Relaxed structures from a DFT study of an adlayer of tmm on Al-terminated RuAl(100)

They can include metastable forms and reference structures, such as a clean host or a free molecule. Learned potentials proposed many of the starting structures, and made any amorphous part.

A slab (Al48C24H36Ru36), relaxed in rev-vdW-DF2 with the first 48 atoms held:
144
Lattice="10.7907 0 0 -4.1503 9.9606 0 0 0 27.5" pbc="T T F"
Al 0 0 6
Al 4.15 0.83 6
Al 8.3 1.66 6
Al 1.66 2.49 6
Al 5.81 3.32 6
Al -0.83 4.15 6
Al 3.32 4.98 6
Al 7.471 5.81 6
Al 0.83 6.64 6
Al 4.98 7.471 6
Al -1.66 8.3 6
Al 2.49 9.131 6
Ru 2.075 0.415 7.496
Ru 6.225 1.245 7.496
Ru -0.415 2.075 7.496
Ru 3.735 2.905 7.496
Ru 7.886 3.735 7.496
Ru 1.245 4.565 7.496
Ru 5.395 5.395 7.496
Ru -1.245 6.225 7.496
Ru 2.905 7.056 7.496
Ru 7.055 7.886 7.496
Ru 0.415 8.716 7.496
Ru 4.565 9.546 7.496
Al 0 0 8.993
Al 4.15 0.83 8.993
Al 8.3 1.66 8.993
Al 1.66 2.49 8.993
Al 5.81 3.32 8.993
Al -0.83 4.15 8.993
Al 3.32 4.98 8.993
Al 7.471 5.81 8.993
Al 0.83 6.64 8.993
Al 4.98 7.471 8.993
Al -1.66 8.3 8.993
Al 2.49 9.131 8.993
Ru 2.075 0.415 10.489
Ru 6.225 1.245 10.489
Ru -0.415 2.075 10.489
Ru 3.735 2.905 10.489
Ru 7.886 3.735 10.489
Ru 1.245 4.565 10.489
Ru 5.395 5.395 10.489
Ru -1.245 6.225 10.489
Ru 2.905 7.056 10.489
Ru 7.055 7.886 10.489
Ru 0.415 8.716 10.489
Ru 4.565 9.546 10.489
Al 4.155 0.83 11.993
Al 8.292 1.665 11.992
Al 1.66 2.497 11.994
Al 5.814 3.311 11.988
Al -0.825 4.15 11.993
Al 3.312 4.986 11.992
Al 7.47 5.817 11.994
Al 0.834 6.631 11.988
Al 4.986 7.47 11.993
Al -1.669 8.306 11.992
Al 2.49 9.137 11.994
Al -4.146 9.951 11.988
Ru 2.069 0.411 13.493
Ru 6.224 1.247 13.533
Ru -0.406 2.068 13.483
Ru 3.734 2.918 13.475
Ru 7.879 3.731 13.493
Ru 1.244 4.567 13.533
Ru 5.405 5.389 13.483
Ru -1.246 6.238 13.475
Ru 2.899 7.051 13.493
Ru 7.054 7.888 13.533
Ru 0.424 8.709 13.483
Ru 4.564 9.558 13.475
Al 4.077 0.834 14.937
Al -0.904 4.154 14.936
Al 4.907 7.474 14.937
Al 8.352 1.618 15.009
Al 1.623 2.505 15.009
Al 5.845 3.301 14.985
Al 3.371 4.939 15.009
Al 7.434 5.825 15.009
Al 0.865 6.621 14.985
Al -1.609 8.259 15.009
Al 2.453 9.145 15.009
Al -4.115 9.942 14.985
H 4.237 2.317 16.562
H -0.743 5.637 16.562
H 5.067 8.957 16.562
H 9.679 2.508 16.718
H 4.699 5.828 16.717
H -0.282 9.148 16.717
C 3.868 1.339 16.901
C -1.112 4.66 16.901
C 4.698 7.979 16.901
C 0.082 0.033 17.01
C 8.965 1.712 16.982
C 1.748 2.645 17.037
C 5.892 3.353 17.01
C 3.985 5.032 16.982
C 7.559 5.966 17.037
C 0.911 6.673 17.01
C -0.995 8.352 16.982
C 2.578 9.286 17.037
H 0.995 0.63 17.117
H 6.806 3.95 17.118
H 1.825 7.27 17.117
H 7.158 0.33 17.172
H 2.177 3.651 17.172
H -2.803 6.971 17.172
H 4.658 0.893 17.518
H 6.148 2.389 17.472
H 0.776 2.647 17.548
H -0.323 4.213 17.517
H 1.168 5.71 17.472
H 6.587 5.967 17.548
H 5.487 7.533 17.518
H 6.978 9.03 17.472
H 1.606 9.287 17.547
H 8.206 2.191 17.616
H 3.226 5.511 17.615
H -1.754 8.831 17.615
C 9.73 0.687 17.716
C 2.67 1.651 17.662
C 4.75 4.007 17.716
C 8.48 4.971 17.662
C -0.231 7.327 17.716
C 3.499 8.291 17.662
C 2.439 1.127 18.901
C 8.25 4.448 18.901
C 3.269 7.768 18.901
C 9.409 0.361 18.996
C 4.429 3.682 18.996
C -0.552 7.002 18.996
H 3.14 0.424 19.356
H 8.951 3.745 19.356
H 3.97 7.065 19.356
H 8.573 0.838 19.512
H 1.546 1.394 19.469
H 3.593 4.159 19.513
H 7.357 4.716 19.469
H -1.387 7.479 19.512
H 2.375 8.035 19.469
H 5 2.934 19.551
H 0.019 6.254 19.55
H 5.829 9.574 19.55

A slab (Al48C24H36Ru36), relaxed in rev-vdW-DF2 with the first 48 atoms held:
144
Lattice="10.7907 0 0 -4.1503 9.9606 0 0 0 27.5" pbc="T T F"
Al 0 0 6
Al 4.15 0.83 6
Al 8.3 1.66 6
Al 1.66 2.49 6
Al 5.81 3.32 6
Al -0.83 4.15 6
Al 3.32 4.98 6
Al 7.471 5.81 6
Al 0.83 6.64 6
Al 4.98 7.471 6
Al -1.66 8.3 6
Al 2.49 9.131 6
Ru 2.075 0.415 7.496
Ru 6.225 1.245 7.496
Ru -0.415 2.075 7.496
Ru 3.735 2.905 7.496
Ru 7.886 3.735 7.496
Ru 1.245 4.565 7.496
Ru 5.395 5.395 7.496
Ru -1.245 6.225 7.496
Ru 2.905 7.056 7.496
Ru 7.055 7.886 7.496
Ru 0.415 8.716 7.496
Ru 4.565 9.546 7.496
Al 0 0 8.993
Al 4.15 0.83 8.993
Al 8.3 1.66 8.993
Al 1.66 2.49 8.993
Al 5.81 3.32 8.993
Al -0.83 4.15 8.993
Al 3.32 4.98 8.993
Al 7.471 5.81 8.993
Al 0.83 6.64 8.993
Al 4.98 7.471 8.993
Al -1.66 8.3 8.993
Al 2.49 9.131 8.993
Ru 2.075 0.415 10.489
Ru 6.225 1.245 10.489
Ru -0.415 2.075 10.489
Ru 3.735 2.905 10.489
Ru 7.886 3.735 10.489
Ru 1.245 4.565 10.489
Ru 5.395 5.395 10.489
Ru -1.245 6.225 10.489
Ru 2.905 7.056 10.489
Ru 7.055 7.886 10.489
Ru 0.415 8.716 10.489
Ru 4.565 9.546 10.489
Al 4.155 0.854 11.949
Al 5.82 3.303 11.931
Al 8.324 1.629 12.008
Al 1.64 2.461 11.965
Al -0.82 4.173 11.966
Al 3.312 5.001 11.958
Al 7.479 5.872 12.005
Al 0.777 6.597 11.991
Al 5.016 7.516 12.001
Al -1.709 8.261 12.026
Al 2.541 9.134 11.973
Al 6.62 9.93 12.047
Ru 3.69 2.948 13.421
Ru 7.915 3.768 13.441
Ru 5.419 5.37 13.448
Ru 2.832 7.052 13.429
Ru 0.413 8.725 13.393
Ru 2.169 0.422 13.505
Ru 6.219 1.208 13.457
Ru -0.415 2.146 13.502
Ru 1.251 4.505 13.498
Ru -1.253 6.165 13.604
Ru 7.095 7.883 13.789
Ru 4.514 9.542 13.766
Al 5.8 3.289 14.657
Al 4.862 7.334 14.708
Al 0.136 0.216 14.806
Al 3.345 5.016 14.94
Al 4.205 0.96 14.982
Al 8.229 1.77 14.966
Al 0.86 6.59 14.981
Al -1.412 8.302 15.027
Al 2.249 9.1 15.007
Al 1.725 2.466 15.051
Al -0.859 4.077 15.1
Al 7.424 5.652 15.105
C 6.721 7.948 16.083
C 4.608 9.153 16.137
H 0.88 4.938 16.526
H 6.115 7.097 16.474
H 4.166 8.207 16.534
H 4.785 2.787 16.602
H -3.131 7.831 16.626
C 6.015 9.147 16.555
H 7.071 2.915 16.724
H 4.042 9.922 16.664
C 4.448 1.752 16.877
C 7.852 2.15 16.936
C 3.552 5.475 16.893
C 1.06 5.971 16.887
H 4.258 6.336 16.946
C -0.927 8.643 16.977
C 1.785 8.901 16.98
C 0.036 0.247 17.097
C 2.059 2.57 17.057
C -0.939 3.762 17.121
H -1.308 9.684 17.056
H 2.191 3.653 17.202
C 7.465 5.508 17.198
H 7.795 4.484 17.309
H 2.419 8.066 17.334
H 1.083 0.149 17.386
H 10.282 1.121 17.444
H 4.143 4.703 17.436
H -2.429 6.129 17.376
H 5.269 1.312 17.451
H 7.314 1.382 17.512
H 0.067 3.522 17.468
H 0.206 6.225 17.526
H 2.241 9.776 17.472
H -1.099 4.747 17.576
C 3.232 1.917 17.704
H 1.177 2.323 17.653
C 2.309 5.836 17.67
H -1.589 8.082 17.664
C 0.433 8.673 17.651
C 8.912 2.77 17.768
C 6.515 5.726 18.334
H 5.99 3.613 18.486
H 6.97 7.818 18.758
C 5.824 4.625 18.854
C 3.178 1.522 18.995
C 2.314 5.909 19.018
C 6.359 6.945 18.986
C 0.452 8.535 18.991
C 9.067 2.426 19.066
H 4.037 1.069 19.491
H 8.401 1.705 19.548
H 2.26 1.635 19.577
H 3.228 5.765 19.595
H 1.396 6.103 19.576
H -0.463 8.366 19.566
H 1.387 8.589 19.555
H -0.92 2.851 19.673
H 5.164 4.735 19.715
H 5.655 7.039 19.815
